Relaxed structures from a DFT study of the aqueous cleavage of the In-Sb bond of InCl2(H2O)-SbH2 (a cluster model of InSb) by HBr; 3 further explicit waters, its parts already together

They can include metastable forms and fragments. Learned potentials proposed many of the starting structures.

The reactants' complex (1 Br, 2 Cl, 11 H, 1 In, 4 O and 1 Sb atoms, singlet), relaxed in B3LYP-D4 in a continuum of water:
20
pbc="F F F"
O 0.725 0.637 -1.647
In 0.571 1.949 0.266
Cl 2.156 3.648 -0.5
Cl -1.606 2.933 -0.424
Sb 0.644 0.169 2.398
Br 3.09 -1.488 -1.374
O -1.217 -1.151 -1.139
O 0.385 -2.786 -0.036
O -2.748 0.043 0.529
H 0.768 1.113 -2.495
H 1.522 0.026 -1.618
H -0.121 1.344 3.395
H 2.197 0.744 2.86
H 1.257 -2.47 -0.383
H -1.835 -0.706 -0.443
H -0.585 -0.443 -1.448
H -0.614 -1.848 -0.656
H 0.416 -2.59 0.916
H -2.45 -0.11 1.441
H -2.555 0.988 0.356

The products' complex (1 Br, 2 Cl, 11 H, 1 In, 4 O and 1 Sb atoms, singlet), relaxed in B3LYP-D4 in a continuum of water:
20
pbc="F F F"
O 0.982 -0.64 -0.853
In -1.256 -1.124 -0.94
Cl -0.9 -2.769 0.878
Cl -3.725 -0.913 -0.9
Sb 1.342 -0.446 3.06
Br -0.926 -2.679 -3.012
O -1.278 0.585 0.663
O 0.991 2.02 -1.369
O -1.212 0.729 -2.312
H 1.148 0.332 -0.948
H 0.872 2.635 -0.627
H 2.63 0.157 4.022
H 2.424 -1.308 2.041
H 1.121 -1.805 4.082
H -0.607 0.468 1.365
H -2.129 0.639 1.131
H 1.648 2.434 -1.951
H 1.401 -0.907 -0.017
H -0.488 1.351 -2.048
H -2.036 1.242 -2.267

An intermediate (1 Br, 2 Cl, 11 H, 1 In, 4 O and 1 Sb atoms, singlet), relaxed in B3LYP-D4 in a continuum of water:
20
pbc="F F F"
O -2.272 -0.118 -0.251
In 2.159 -0.129 -0.109
Cl 1.156 -2.276 0.791
Cl 1.251 -0.222 -2.475
Sb 1.464 2.196 1.276
Br 4.614 -0.903 -0.543
O -1.234 -0.479 2.079
O -1.117 1.803 -1.523
O -1.211 -2.129 -1.473
H -1.913 -0.939 -0.753
H -1.84 0.691 -0.71
H 3.119 2.506 1.625
H 1.298 1.285 2.726
H -0.463 -1.042 1.858
H -0.849 0.32 2.477
H -1.883 -0.189 0.695
H -0.723 2.452 -0.916
H -0.35 1.331 -1.909
H -0.593 -1.679 -2.084
H -0.616 -2.478 -0.78

An intermediate (1 Br, 2 Cl, 11 H, 1 In, 4 O and 1 Sb atoms, singlet), relaxed in B3LYP-D4 in a continuum of water:
20
pbc="F F F"
O 1.031 0.252 -1.124
In -1.034 1.206 -0.78
Cl 0.162 3.331 -0.157
Cl -1.213 1.591 -3.219
Sb -0.591 0.048 1.996
Br -3.478 1.931 -0.099
O -1.805 -0.961 -1.159
O 0.463 -2.426 -0.855
O 2.596 1.408 0.77
H 1.667 0.559 -0.425
H 0.972 -0.728 -1.029
H 0.557 -1.184 2.205
H -1.875 -0.69 2.826
H -0.066 1.066 3.247
H -2.18 -1.063 -2.049
H -1.06 -1.613 -1.099
H 0.598 -2.828 0.019
H 0.75 -3.094 -1.498
H 2.502 1.01 1.65
H 2.003 2.184 0.783

An intermediate (1 Br, 2 Cl, 11 H, 1 In, 4 O and 1 Sb atoms, singlet), relaxed in B3LYP-D4 in a continuum of water:
20
pbc="F F F"
O -1.466 -1.488 -1.088
In 0.637 -0.711 -0.683
Cl 1.538 -3.003 -0.907
Cl 0.764 0.066 -3.023
Sb 3.055 0.574 0.336
Br -0.456 1.472 3.126
O -0.428 1.236 -0.128
O -2.927 0.795 -1.176
O 0.08 -1.277 1.493
H -2.115 -0.74 -1.155
H -1.793 -2.059 -0.372
H 3.566 0.148 1.888
H 4.496 0.348 -0.516
H 3.057 2.256 0.475
H -1.362 1.233 -0.449
H -0.471 1.398 0.849
H -3.156 1.166 -2.043
H -3.728 0.882 -0.635
H -0.061 -0.488 2.081
H 0.769 -1.807 1.929
